Relaxed crystal structures

LiLuTe2 (P63mc), relaxed in r2SCAN+rVV10:
{"group": "P6_3mc", "cell": {"a": 4.255, "c": 14.023}, "sites": [["Lu", "2b", "1/3", "2/3", 0], ["Li", "2b", "1/3", "2/3", 0.254], ["Te", "2a", 0, 0, 0.3745], ["Te", "2b", "1/3", "2/3", 0.6258]]}

LuInTe2 (R-3m), relaxed in r2SCAN+rVV10:
{"group": "R-3m", "cell": {"a": 4.316, "c": 24.121}, "sites": [["In", "3a", 0, 0, 0], ["Lu", "3b", 0, 0, 0.5], ["Te", "6c", 0, 0, 0.2386]]}
